Relaxed surfaces of In2SbAs (P-4m2)

Miller indices refer to the conventional cell with roughly a = 4.5 Å, c = 6.4 Å. A slab's termination, or an adsorbate's site, needn't be the most stable one. Unless it was free, the lattice is the bulk crystal's, which may come from another functional.

A (100) slab (4 As, 8 In and 4 Sb atoms), relaxed in r2SCAN+rVV10 with the first 8 atoms held:
16
Lattice="4.4563 0 0 0 6.3086 0 0 0 29.937" pbc="T T F"
Sb 0 0 11.626
In 2.228 1.684 11.626
As 2.228 3.154 13.854
In 0 4.625 13.854
Sb 0 0 16.083
In 2.228 1.684 16.083
As 2.228 3.154 18.311
In 0 4.625 18.311
Sb 0 6.158 6.817
In 2.228 1.223 7.781
In 0 4.72 9.267
As 2.228 3.226 9.464
Sb 0 0.015 20.56
In 2.228 1.708 20.559
In 0 4.182 22.344
As 2.228 2.903 22.934

A (112) slab (7 As, 14 In and 7 Sb atoms), relaxed in r2SCAN+rVV10:
28
Lattice="6.3022 0 0 0 8.9171 0 0 0 27.8662" pbc="T T F"
Sb 0.152 4.543 6.854
As 0.086 8.821 7.09
In 5.233 2.168 7.714
In 4.98 6.728 7.811
In 1.5 8.83 9.342
Sb 3.049 2.257 9.448
In 1.407 4.547 9.402
As 3.03 6.663 9.555
Sb 6.243 0.025 11.695
As 6.217 4.445 11.652
In 4.67 6.62 11.678
In 4.61 2.306 11.782
In 1.468 4.385 13.825
As 3.05 2.241 13.933
Sb 3.041 6.699 13.933
In 1.468 0.096 14.041
In 4.61 2.175 16.085
As 6.217 0.037 16.214
Sb 6.243 4.456 16.171
In 4.67 6.778 16.188
As 3.03 6.736 18.311
Sb 3.049 2.224 18.418
In 1.5 4.568 18.525
In 1.407 8.851 18.464
In 4.98 6.671 20.055
In 5.233 2.313 20.152
As 0.086 4.577 20.776
Sb 0.152 8.855 21.013

A (110) slab (5 As, 10 In and 5 Sb atoms), relaxed in r2SCAN+rVV10:
20
Lattice="6.3086 0 0 0 6.3022 0 0 0 30.0954" pbc="T T F"
In 4.744 1.437 8.49
Sb 0.245 3.43 8.473
As 2.9 6.081 8.793
In 1.651 1.672 10.303
In 4.643 4.648 10.307
Sb 6.299 0.018 11.865
As 3.16 3.148 11.936
In 4.63 1.566 13.488
In 1.688 4.763 13.457
As 3.154 0.006 15.048
Sb 0 3.18 15.048
In 1.678 1.566 16.608
In 4.62 4.763 16.638
Sb 0.01 0.018 18.23
As 3.148 3.148 18.16
In 4.658 1.672 19.792
In 1.665 4.648 19.788
As 3.408 6.081 21.302
In 1.565 1.437 21.605
Sb 6.064 3.43 21.622

A (113) slab (14 As, 28 In and 14 Sb atoms), relaxed in r2SCAN+rVV10 with the first 22 atoms held:
56
Lattice="6.3022 0 0 0 22.7299 0 0 0 26.584" pbc="T T F"
In 1.576 8.368 11.194
In 4.727 19.733 11.194
As 3.151 10.495 11.543
As 0 21.86 11.543
In 4.727 1.257 11.892
In 1.576 12.622 11.892
Sb 0 3.502 12.417
Sb 3.151 14.867 12.417
In 4.727 5.747 12.943
In 1.576 17.112 12.943
As 0 7.874 13.292
As 3.151 19.239 13.292
In 4.727 10.001 13.641
In 1.576 21.366 13.641
Sb 3.151 0.881 14.167
Sb 0 12.246 14.167
In 1.576 3.126 14.692
In 4.727 14.491 14.692
As 3.151 5.253 15.041
As 0 16.618 15.041
In 1.576 7.38 15.39
In 4.727 18.745 15.39
Sb 5.55 21.995 7.341
As 0.076 4.102 7.849
As 3.645 15.488 7.858
In 4.938 1.918 8.255
Sb 0.232 8.87 8.644
In 2.629 13.079 8.555
In 2.428 17.586 8.745
Sb 3.466 20.379 8.736
In 5.321 6.334 8.855
In 1.364 22.217 9.316
In 4.663 10.942 9.372
As 0.152 13.004 9.699
As 2.921 1.627 9.881
In 1.512 3.857 10.078
In 4.977 15.194 10.16
Sb 0.191 17.592 10.542
Sb 3.146 6.097 10.61
Sb 3.146 9.65 15.974
Sb 0.191 20.885 16.042
In 4.977 0.554 16.424
In 1.512 11.89 16.506
As 2.921 14.12 16.703
As 0.152 2.743 16.885
In 4.663 4.806 17.212
In 1.364 16.261 17.268
In 5.321 9.414 17.729
Sb 3.466 18.099 17.848
In 2.428 20.892 17.839
Sb 0.232 6.877 17.94
In 2.629 2.669 18.029
In 4.938 13.83 18.329
As 3.645 0.259 18.726
As 0.076 11.645 18.735
Sb 5.55 16.483 19.243
